Relaxed point defects in PICd2 (Pna21)

Each is one defect in a periodic cell, named by the atoms that it adds and removes. Nearby atoms may have rearranged, and its site needn't be the most stable one. Unless it was free, the lattice is the bulk crystal's, which may come from another functional.

Na in place of one Cd atom (Cd23I12NaP12, charge -1), relaxed in r2SCAN:
48
Lattice="-7.8009 0 7.3819 0 -8.9792 7.3819 7.8009 8.9792 7.3819" pbc="T T T"
Cd 0.234 0.674 2.35
P -0.784 -1.089 3.741
Cd -0.321 -0.467 6.095
Cd 3.66 5.003 6.077
Na 3.407 1.015 6.439
Cd -0.762 -5.896 6.795
Cd -4.7 1.447 6.875
Cd -0.82 2.916 6.938
I 0.73 -3.32 7.41
I -3.189 -1.167 7.365
P 0.882 1.23 7.397
P 4.634 3.216 7.401
Cd 0.179 0.601 9.638
Cd 4.204 3.956 9.663
Cd -3.588 -5.176 9.763
Cd 0.724 5.944 10.444
Cd 0.759 -3.002 10.55
Cd -3.124 -1.521 10.492
Cd 4.636 7.526 10.528
Cd -7.068 -2.962 10.555
Cd 4.631 -1.437 10.604
I -4.636 1.088 10.795
I -4.642 -7.827 11.099
I -0.745 -5.607 11.068
P -4.673 -3.366 11.052
P 3.145 -3.355 11.126
P -0.761 -1.123 11.114
I 3.175 1.123 11.104
I -0.752 3.383 11.081
I 7.107 3.391 11.098
P 3.117 5.647 11.076
Cd -4.229 -3.823 13.431
Cd -0.281 -0.659 13.507
Cd 3.568 5.16 13.453
Cd 3.172 1.458 14.125
Cd -0.767 3.103 14.331
P -7.107 -7.82 14.742
P -3.2 -5.631 14.746
I 0.748 -3.339 14.768
I 4.641 -1.118 14.793
P 0.779 1.198 14.756
P 4.642 3.363 14.753
I 0.757 5.71 14.804
I -3.002 -1.406 14.863
Cd -3.586 -5.087 17.123
Cd 0.315 0.667 17.118
P -0.75 -1.128 18.436
Cd -0.332 -0.65 20.811

Na in place of one Cd atom (Cd23I12NaP12, charge +1), relaxed in r2SCAN:
48
Lattice="-7.8009 0 7.3819 0 -8.9792 7.3819 7.8009 8.9792 7.3819" pbc="T T T"
Cd 0.358 0.777 2.361
P -0.657 -0.936 3.805
Cd 2.897 4.066 5.779
Na 3.049 -0.19 6.022
Cd -0.217 -0.314 6.174
Cd -4.617 1.323 6.65
Cd -0.691 -5.828 6.781
Cd -0.738 3.337 6.93
I -2.984 -1.145 7.257
I 0.792 -3.143 7.365
P 3.037 2.215 7.408
P 0.909 1.553 7.554
Cd 3.215 3.646 9.432
Cd -3.571 -5.052 9.739
Cd 0.445 0.781 9.888
Cd -3.028 -1.41 10.285
Cd 0.767 -2.919 10.495
Cd 4.829 7.494 10.473
Cd -6.988 -2.865 10.689
I -4.531 1.145 10.744
Cd 0.91 6.368 10.755
Cd 4.706 -1.672 10.934
P 3.25 5.612 10.927
I -4.611 -7.874 11.001
P -4.566 -3.207 11.037
I -0.684 -5.527 11.141
P -0.717 -1.026 11.079
I -0.581 3.566 11.113
I 7.112 3.559 11.108
P 3.096 -3.518 11.161
I 3.166 0.994 11.278
Cd 3.783 4.945 13.229
Cd -4.057 -3.844 13.354
Cd -0.372 -0.66 13.508
Cd 0.231 3.233 13.824
Cd 3.237 1.295 14.397
P -3.167 -5.738 14.627
P -6.982 -7.685 14.775
I 0.815 -3.18 14.839
I 4.723 -1.224 14.837
P 4.695 3.299 14.783
I 0.828 5.817 14.795
P 0.765 1.094 14.857
I -2.86 -1.596 15.089
Cd -3.822 -5.031 16.851
Cd 0.186 0.994 17.272
P -0.781 -0.905 18.554
Cd -0.409 -0.441 20.939

Na in place of one Cd atom (Cd23I12NaP12, charge +3), relaxed in r2SCAN:
48
Lattice="-7.8009 0 7.3819 0 -8.9792 7.3819 7.8009 8.9792 7.3819" pbc="T T T"
Cd 0.416 0.858 2.429
P -0.707 -1.051 3.564
Cd -0.826 -1.559 5.944
Cd 3.105 5.071 6.177
Na 3.078 0.652 6.283
Cd -0.675 3.405 6.679
Cd -0.828 -6.037 6.835
I -3.265 -1.248 7.333
I 0.757 -3.375 7.402
P 1.304 2.33 7.915
P 3.141 3.216 7.934
Cd -3.694 3.724 9.625
Cd -3.63 -5.191 9.716
Cd 0.591 0.907 9.897
Cd 4.229 3.401 10.251
Cd 4.736 7.434 10.314
Cd -3.036 -1.564 10.404
Cd -6.895 -2.871 10.496
Cd 0.851 -2.902 10.528
Cd 4.775 -1.78 10.6
Cd 0.865 6.12 10.557
P -0.671 -0.985 10.839
I -4.538 1.035 10.773
I -4.638 -7.938 10.969
I 7.053 3.419 11.003
P 3.228 5.572 10.989
I -0.646 -5.555 11.103
P 3.159 -3.556 11.12
P -4.563 -3.383 11.087
I -0.708 3.499 11.11
I 3.266 0.863 11.306
Cd -0.429 -0.521 13.252
Cd -4.018 -3.897 13.435
Cd 3.606 5.065 13.394
Cd 0.175 3.26 13.818
Cd -4.693 -7.496 13.949
Cd 3.15 1.239 14.39
P -3.057 -5.793 14.7
I 4.604 -1.381 14.706
P 4.585 3.242 14.738
I 0.788 5.814 14.747
P -7.019 -7.807 14.763
I 0.552 -2.93 14.757
P 0.678 1.092 14.755
I -3.083 -1.397 14.879
Cd 0.189 0.794 17.154
P -0.734 -1.076 18.459
Cd -0.358 -0.539 20.813

Na in place of one Cd atom (Cd23I12NaP12, atomic moments summing to 0.5 μB), relaxed in r2SCAN:
48
Lattice="-7.8009 0 7.3819 0 -8.9792 7.3819 7.8009 8.9792 7.3819" pbc="T T T"
Cd 0.246 0.688 2.346
P -0.758 -1.073 3.753
Cd -0.218 -0.46 6.097
Cd 3.438 5.159 6.079
Na 3.509 1.174 6.478
Cd -0.765 -5.935 6.784
Cd -4.68 1.42 6.812
Cd -0.795 2.933 6.877
I -3.156 -1.166 7.338
I 0.714 -3.334 7.354
P 0.946 1.288 7.391
P 4.736 3.608 7.523
Cd 0.232 0.656 9.641
Cd -3.624 3.812 9.709
Cd -3.574 -5.184 9.766
Cd 4.154 3.667 9.948
Cd 0.73 -3.009 10.437
Cd -3.122 -1.508 10.43
Cd 4.673 -1.562 10.539
Cd 0.747 5.951 10.524
Cd -7.046 -2.942 10.561
Cd 4.669 7.486 10.561
I -4.627 1.089 10.837
P -4.653 -3.361 11.033
P -0.751 -1.117 11.04
I -4.654 -7.87 11.06
I -0.736 -5.606 11.062
P 3.105 -3.402 11.06
I 3.187 1.086 11.097
I -0.759 3.372 11.118
I 7.09 3.37 11.057
P 3.138 5.61 11.09
Cd -4.216 -3.843 13.407
Cd -0.306 -0.723 13.443
Cd 3.574 5.16 13.483
Cd 3.12 1.466 14.205
Cd -0.712 3.08 14.222
P -7.084 -7.836 14.734
P -3.185 -5.654 14.715
P 0.72 1.125 14.736
I 0.727 -3.339 14.786
I -3.027 -1.359 14.832
I 4.602 -1.175 14.785
P 4.642 3.335 14.756
I 0.709 5.658 14.795
Cd 0.304 0.653 17.125
P -0.755 -1.137 18.453
Cd -0.361 -0.658 20.835

Na in place of one Cd atom (Cd23I12NaP12, charge +2, atomic moments summing to 0.5 μB), loosely relaxed in r2SCAN:
48
Lattice="-7.8009 0 7.3819 0 -8.9792 7.3819 7.8009 8.9792 7.3819" pbc="T T T"
Cd 0.424 0.775 2.352
P -0.651 -0.939 3.745
Cd 2.785 4.087 5.644
Na 2.849 -0.326 6.034
Cd -0.416 -0.422 6.154
Cd -4.603 1.317 6.568
Cd -0.699 3.41 6.703
Cd -0.681 -5.833 6.756
I 0.834 -3.047 7.331
I -3.047 -1.169 7.307
P 2.7 2.361 7.449
P 0.762 1.458 7.588
Cd -3.597 -4.998 9.716
Cd 3.18 3.519 9.653
Cd 0.352 0.842 9.998
Cd 0.821 -2.854 10.409
Cd -3.038 -1.418 10.36
Cd 4.843 7.485 10.384
Cd -7.001 -2.907 10.704
I -4.505 1.156 10.837
Cd 0.954 6.39 10.812
Cd 4.799 -1.715 10.913
P 3.28 5.613 10.945
I -4.576 -7.884 10.976
I -0.59 -5.512 11.108
P 3.137 -3.512 11.055
P -4.575 -3.217 11.094
P -0.715 -1.059 11.111
I 7.095 3.547 11.108
I -0.586 3.577 11.134
I 3.144 0.978 11.256
Cd 3.797 4.994 13.267
Cd -3.976 -3.89 13.377
Cd -0.34 -0.655 13.524
Cd 0.256 3.256 13.861
Cd 3.269 1.32 14.45
P -3.087 -5.815 14.622
P -6.936 -7.643 14.777
I 0.855 -3.196 14.832
I 4.73 -1.222 14.782
P 4.724 3.326 14.792
I 0.858 5.835 14.816
P 0.798 1.104 14.857
I -2.847 -1.529 15.061
Cd -3.728 -5.098 16.843
Cd 0.229 0.996 17.27
P -0.734 -0.881 18.582
Cd -0.38 -0.418 20.973
